Relaxed structures: P-3m1 CaCd2P2(0001) on P63/mmc MoTe2(0001)

3 cells of CaCd2P2(0001) on 4 of MoTe2(0001), with [01-10] along [11-20]; the film is strained by −4.3% and −4.3% in the plane and +3.2% along its normal. The learned potential PET-MAD placed the film on the substrate, for up to three pairs of terminations. DFT then relaxed up to 6 Å on each side of the interface, with the rest of the substrate held and the rest of the film rigid, and the same atoms of each slab alone.

The interface (12 Ca, 24 Cd, 16 Mo, 24 P and 32 Te atoms), relaxed in r2SCAN+rVV10:
108
Lattice="7.0916 0 0 -3.5458 6.1415 0 0 0 69.12" pbc="T T F"
Te 1.768 1.024 7.331
Te 5.314 1.024 7.331
Te -0.005 4.094 7.331
Te 3.541 4.094 7.331
Mo -0.007 2.048 9.121
Mo 3.539 2.048 9.121
Mo -1.78 5.119 9.121
Mo 1.766 5.119 9.121
Te 1.767 1.024 10.915
Te 5.313 1.024 10.915
Te -0.006 4.094 10.915
Te 3.54 4.094 10.915
Te 0 2.047 14.393
Te 3.546 2.047 14.393
Te -1.773 5.118 14.393
Te 1.773 5.118 14.393
Mo 1.773 1.024 16.188
Mo 5.319 1.024 16.188
Mo 0 4.094 16.188
Mo 3.546 4.094 16.188
Te 0 2.047 17.983
Te 3.546 2.047 17.983
Te -1.773 5.118 17.983
Te 1.773 5.118 17.983
Te 1.773 1.024 21.512
Te 5.319 1.024 21.512
Te 0 4.094 21.512
Te 3.546 4.094 21.512
Mo 0 2.047 23.307
Mo 3.546 2.047 23.307
Mo -1.773 5.118 23.307
Mo 1.773 5.118 23.307
Te 1.773 1.024 25.103
Te 5.319 1.024 25.103
Te 0 4.094 25.103
Te 3.546 4.094 25.103
Te 0.029 2.037 28.563
Te 3.57 2.038 28.565
Te -1.748 5.101 28.566
Te 1.792 5.11 28.564
Mo 1.794 1.006 30.355
Mo 5.351 1.014 30.356
Mo 0.027 4.08 30.366
Mo 3.563 4.091 30.356
Te 3.57 2.038 32.124
Te 0.037 2.035 32.155
Te -1.75 5.094 32.153
Te 1.789 5.117 32.152
Cd 1.221 1.96 35.175
Cd -2.283 4.023 35.171
Cd 1.257 6.025 35.162
P 3.611 1.95 35.931
P 0.062 4.002 36.029
P -3.483 6.048 36.016
Ca 5.965 1.949 37.73
Ca 2.431 3.994 37.729
Ca -1.117 6.051 37.731
P 1.244 1.95 39.467
P -2.302 3.997 39.468
P 1.244 6.043 39.468
Cd 3.607 1.948 40.385
Cd 0.061 3.995 40.385
Cd -3.485 6.042 40.385
Cd 1.243 1.948 42.302
Cd -2.303 3.995 42.302
Cd 1.243 6.043 42.302
P 3.606 1.948 43.238
P 0.06 3.995 43.238
P -3.485 6.043 43.238
Ca -1.121 1.948 44.96
Ca 2.425 3.995 44.96
Ca -1.121 6.042 44.96
P 1.244 1.948 46.683
P -2.302 3.995 46.683
P 1.244 6.043 46.683
Cd 3.607 1.948 47.618
Cd 0.061 3.995 47.618
Cd -3.485 6.042 47.618
Cd 1.243 1.948 49.535
Cd -2.303 3.995 49.535
Cd 1.243 6.043 49.535
P 3.606 1.948 50.471
P 0.06 3.995 50.471
P -3.485 6.043 50.471
Ca -1.121 1.948 52.193
Ca 2.425 3.995 52.193
Ca -1.121 6.042 52.193
P 1.244 1.948 53.916
P -2.302 3.995 53.916
P 1.244 6.043 53.916
Cd 3.607 1.948 54.851
Cd 0.061 3.995 54.851
Cd -3.485 6.042 54.851
Cd 1.243 1.948 56.768
Cd -2.303 3.995 56.768
Cd 1.243 6.043 56.768
P 3.606 1.948 57.683
P 0.06 3.995 57.683
P -3.486 6.043 57.683
Ca -1.122 1.948 59.388
Ca 2.424 3.995 59.388
Ca -1.122 6.042 59.388
P 1.24 1.946 61.195
P -2.305 3.993 61.195
P 1.24 6.041 61.195
Cd 3.604 1.945 61.889
Cd 0.058 3.993 61.889
Cd 3.604 6.04 61.889

The strained slab of P-3m1 CaCd2P2(0001) alone (12 Ca, 24 Cd and 24 P atoms), relaxed in r2SCAN+rVV10:
60
Lattice="7.0916 0 0 -3.5458 6.1415 0 0 0 40.32" pbc="T T F"
Cd 1.247 1.951 6.833
Cd -2.299 3.998 6.833
Cd 1.247 6.045 6.833
P 3.611 1.951 7.54
P 0.065 3.998 7.54
P -3.481 6.045 7.539
Ca -1.117 1.95 9.327
Ca 2.429 3.998 9.328
Ca -1.117 6.045 9.328
P 1.247 1.951 11.042
P -2.299 3.998 11.042
P 1.247 6.045 11.042
Cd 3.611 1.951 11.968
Cd 0.065 3.998 11.968
Cd -3.48 6.045 11.968
Cd 1.247 1.951 13.885
Cd -2.299 3.998 13.885
Cd 1.247 6.045 13.885
P 3.61 1.951 14.821
P 0.065 3.998 14.821
P -3.481 6.045 14.821
Ca -1.117 1.951 16.543
Ca 2.429 3.998 16.543
Ca -1.117 6.045 16.543
P 1.248 1.951 18.266
P -2.298 3.999 18.266
P 1.248 6.046 18.266
Cd 3.611 1.951 19.201
Cd 0.065 3.998 19.201
Cd -3.48 6.045 19.201
Cd 1.247 1.951 21.118
Cd -2.299 3.998 21.118
Cd 1.247 6.045 21.118
P 3.61 1.951 22.054
P 0.065 3.998 22.054
P -3.481 6.045 22.054
Ca -1.117 1.951 23.776
Ca 2.429 3.998 23.776
Ca -1.117 6.045 23.776
P 1.248 1.951 25.499
P -2.298 3.999 25.499
P 1.248 6.046 25.499
Cd 3.611 1.951 26.434
Cd 0.065 3.998 26.434
Cd -3.48 6.045 26.434
Cd 1.247 1.951 28.352
Cd -2.299 3.998 28.352
Cd 1.247 6.045 28.352
P 3.61 1.951 29.266
P 0.065 3.998 29.266
P -3.481 6.045 29.266
Ca -1.118 1.951 30.971
Ca 2.428 3.998 30.971
Ca -1.118 6.045 30.971
P 1.245 1.949 32.778
P -2.301 3.996 32.778
P 1.245 6.044 32.778
Cd 3.608 1.948 33.472
Cd 0.062 3.996 33.472
Cd -3.484 6.043 33.472
